Relaxed structures: Fm-3m Pt(111) on Pm-3m NdB6(111)

13 cells of Pt(111) on 3 of NdB6(111), with [3-41] along [1-21]; the film is strained by +0.7% and +0.7% in the plane and −0.8% along its normal. The learned potential PET-MAD placed the film on the substrate, for up to three pairs of terminations. DFT then relaxed up to 6 Å on each side of the interface, with the rest of the substrate held and the rest of the film rigid, and the same atoms of each slab alone.

The interface (B90Nd15Pt78), relaxed in r2SCAN+rVV10:
183
Lattice="0 10.1023 0 -8.7488 -5.0511 0 0 0 38.4" pbc="T T F"
B -5.83 -0.928 7.353
B -6.637 0.463 7.357
B -5.026 0.465 7.351
B -0.804 0.463 7.357
B -8.746 4.123 7.353
B -2.914 4.123 7.353
B -7.942 5.516 7.351
B -3.721 5.514 7.357
B -2.11 5.516 7.351
Nd -2.923 -1.685 7.766
Nd -5.84 3.367 7.766
Nd -0.007 3.367 7.766
B -6.69 -3.861 8.096
B -5.832 -2.379 8.092
B -7.89 1.189 8.097
B -3.774 1.19 8.096
B -2.057 1.189 8.097
B -2.916 2.672 8.092
B -4.973 6.24 8.097
B -0.858 6.241 8.096
B 0 7.724 8.092
B -6.699 -2.865 9.575
B -4.969 -2.866 9.576
B -2.917 0.687 9.578
B -7.885 2.185 9.576
B -3.783 2.186 9.575
B -2.053 2.185 9.576
B -5.833 5.738 9.578
B -0.001 5.738 9.578
B -0.867 7.237 9.575
Nd -5.83 -0.005 10.13
Nd -8.746 5.047 10.13
Nd -2.914 5.046 10.13
B -7.873 -2.188 10.554
B -3.795 -2.188 10.556
B -2.919 -0.668 10.557
B -6.712 2.863 10.556
B -4.957 2.863 10.554
B -0.879 2.863 10.556
B -5.835 4.383 10.557
B -0.003 4.383 10.557
B -2.041 7.914 10.554
B -7.877 -1.18 11.997
B -3.79 -1.179 11.998
B -2.044 -1.179 11.997
B -5.832 2.361 11.998
B 0.001 2.361 11.998
B -6.706 3.872 11.998
B -4.96 3.872 11.997
B -0.874 3.873 11.998
B -2.916 7.412 11.998
Nd -5.833 -3.367 12.517
Nd -2.916 1.684 12.517
Nd 0 6.735 12.517
B -6.71 -0.503 12.969
B -4.955 -0.5 12.959
B -0.882 -0.505 12.97
B -5.829 1.018 12.97
B -0.005 1.012 12.959
B -7.875 4.545 12.969
B -3.789 4.542 12.96
B -2.039 4.54 12.97
B -2.913 6.063 12.969
B -7.875 -4.533 14.384
B -5.818 -1.015 14.383
B -6.698 0.509 14.403
B -4.939 0.502 14.39
B -0.875 0.518 14.394
B -2.923 4.028 14.392
B -3.796 5.545 14.387
B -2.036 5.55 14.4
B -0.004 9.092 14.401
Nd -5.823 3.383 15.049
Nd -8.734 -1.701 15.053
Nd -2.923 8.413 15.051
B -6.719 -3.847 15.349
B -5.797 -2.359 15.347
B -4.97 6.201 15.349
B -7.858 1.184 15.388
B -3.775 1.152 15.38
B -2.024 1.199 15.38
B -2.937 2.695 15.382
B -0.869 6.215 15.386
B -0.004 7.75 15.386
B -6.701 -2.834 16.791
B -8.735 0.657 16.825
B -2.889 0.653 16.829
B -7.86 2.204 16.825
B -3.815 2.179 16.828
B -2.031 2.215 16.829
B -5.853 5.71 16.791
B -4.93 7.223 16.789
B -0.888 7.238 16.823
Nd -8.744 -4.962 17.219
Nd -5.749 -0.052 17.21
Nd -2.992 5.009 17.213
B -7.807 -2.16 17.884
B -2.877 -0.658 17.935
B -8.711 -0.643 17.913
B -4.952 2.822 17.939
B -6.747 2.876 17.912
B -0.9 2.876 17.938
B -5.887 4.415 17.885
B -3.795 7.842 17.884
B -2.031 7.869 17.901
Pt -7.439 -3.348 19.633
Pt -5.008 -1.975 19.639
Pt -7.34 -0.701 19.598
Pt -5.996 1.706 19.561
Pt -7.364 4.103 19.608
Pt -1.355 4.333 19.556
Pt -5.022 5.342 19.62
Pt -2.762 6.726 19.601
Pt -1.395 9.096 19.564
Pt -3.74 0.301 19.675
Pt -1.303 1.653 19.683
Pt -3.702 3.092 19.685
Pt -8.742 1.681 19.899
Pt -6.299 -1.835 22.005
Pt -3.578 -1.055 22.016
Pt -0.861 -0.24 22.012
Pt -8.32 0.107 22.048
Pt -5.622 0.851 22.007
Pt -2.924 1.683 21.96
Pt -0.23 2.493 22.018
Pt -4.963 3.61 22.018
Pt -2.285 4.434 22.006
Pt -6.95 5.55 22.002
Pt -4.269 6.352 21.997
Pt -1.586 7.154 22.042
Pt -7.603 2.833 22.05
Pt -8.531 -4.155 24.282
Pt -7.883 -1.445 24.263
Pt -5.186 -0.673 24.28
Pt -2.483 0.128 24.251
Pt -7.186 1.276 24.285
Pt -4.497 2.042 24.258
Pt -1.829 2.833 24.253
Pt -6.516 3.995 24.267
Pt -3.838 4.786 24.275
Pt -1.145 5.548 24.278
Pt -5.851 6.722 24.272
Pt -3.153 7.508 24.26
Pt -0.466 8.286 24.279
Pt -7.444 -3.006 26.497
Pt -4.752 -2.228 26.497
Pt -6.771 -0.286 26.497
Pt -4.079 0.491 26.497
Pt -1.387 1.268 26.497
Pt -6.098 2.434 26.497
Pt -3.405 3.211 26.497
Pt -0.714 3.988 26.497
Pt -8.116 4.377 26.497
Pt -5.425 5.154 26.497
Pt -2.733 5.931 26.497
Pt -0.041 6.708 26.497
Pt -2.06 8.651 26.497
Pt -6.324 -1.841 28.727
Pt -3.632 -1.064 28.727
Pt -0.941 -0.287 28.727
Pt -8.343 0.102 28.727
Pt -5.652 0.879 28.727
Pt -2.959 1.656 28.727
Pt -0.268 2.433 28.727
Pt -7.67 2.822 28.727
Pt -4.979 3.599 28.727
Pt -2.286 4.376 28.727
Pt -6.997 5.541 28.727
Pt -4.306 6.319 28.727
Pt -1.613 7.096 28.727
Pt -8.573 -4.173 30.996
Pt -5.881 -3.395 30.996
Pt -7.9 -1.453 30.996
Pt -5.208 -0.676 30.996
Pt -2.516 0.102 30.996
Pt -7.227 1.267 30.996
Pt -4.535 2.044 30.996
Pt -1.843 2.821 30.996
Pt -6.554 3.987 30.996
Pt -3.862 4.764 30.996
Pt -1.17 5.541 30.996
Pt -3.189 7.484 30.996
Pt -0.497 8.261 30.996

The strained slab of Fm-3m Pt(111) alone (Pt78), relaxed in r2SCAN+rVV10:
78
Lattice="0 10.1023 0 -8.7488 -5.0511 0 0 0 25.6" pbc="T T F"
Pt -7.408 -2.983 7.186
Pt -4.716 -2.206 7.186
Pt -6.735 -0.263 7.186
Pt -4.043 0.514 7.186
Pt -1.351 1.291 7.186
Pt -6.062 2.457 7.186
Pt -3.37 3.234 7.186
Pt -0.678 4.011 7.186
Pt -8.081 4.399 7.186
Pt -5.389 5.177 7.186
Pt -2.697 5.954 7.186
Pt -0.005 6.731 7.186
Pt -2.024 8.674 7.186
Pt -6.285 -1.82 9.456
Pt -3.593 -1.043 9.456
Pt -0.901 -0.266 9.456
Pt -8.304 0.122 9.456
Pt -5.612 0.899 9.456
Pt -2.92 1.677 9.456
Pt -0.228 2.454 9.456
Pt -7.631 2.842 9.456
Pt -4.939 3.619 9.456
Pt -2.247 4.396 9.456
Pt -6.958 5.562 9.456
Pt -4.266 6.339 9.456
Pt -1.574 7.116 9.456
Pt -8.528 -4.152 11.686
Pt -7.855 -1.432 11.686
Pt -5.163 -0.655 11.686
Pt -2.471 0.122 11.686
Pt -7.182 1.288 11.686
Pt -4.49 2.065 11.686
Pt -1.798 2.842 11.686
Pt -6.509 4.008 11.686
Pt -3.817 4.785 11.686
Pt -1.125 5.562 11.686
Pt -5.836 6.727 11.686
Pt -3.144 7.505 11.686
Pt -0.452 8.282 11.686
Pt -7.404 -2.986 13.914
Pt -4.712 -2.209 13.914
Pt -6.731 -0.266 13.914
Pt -4.039 0.511 13.914
Pt -1.347 1.288 13.914
Pt -6.058 2.453 13.914
Pt -3.366 3.231 13.914
Pt -0.674 4.008 13.914
Pt -8.077 4.396 13.914
Pt -5.385 5.173 13.914
Pt -2.693 5.95 13.914
Pt -0.001 6.728 13.914
Pt -2.02 8.67 13.914
Pt -6.285 -1.822 16.144
Pt -3.593 -1.044 16.144
Pt -0.901 -0.267 16.144
Pt -8.304 0.121 16.144
Pt -5.612 0.898 16.144
Pt -2.92 1.675 16.144
Pt -0.228 2.452 16.144
Pt -7.631 2.841 16.144
Pt -4.939 3.618 16.144
Pt -2.247 4.395 16.144
Pt -6.958 5.561 16.144
Pt -4.266 6.338 16.144
Pt -1.574 7.115 16.144
Pt -8.533 -4.153 18.414
Pt -7.86 -1.433 18.414
Pt -5.168 -0.656 18.414
Pt -2.477 0.121 18.414
Pt -7.187 1.287 18.414
Pt -4.495 2.064 18.414
Pt -1.804 2.841 18.414
Pt -6.514 4.006 18.414
Pt -3.822 4.783 18.414
Pt -1.131 5.561 18.414
Pt -5.841 6.726 18.414
Pt -3.15 7.503 18.414
Pt -0.458 8.28 18.414
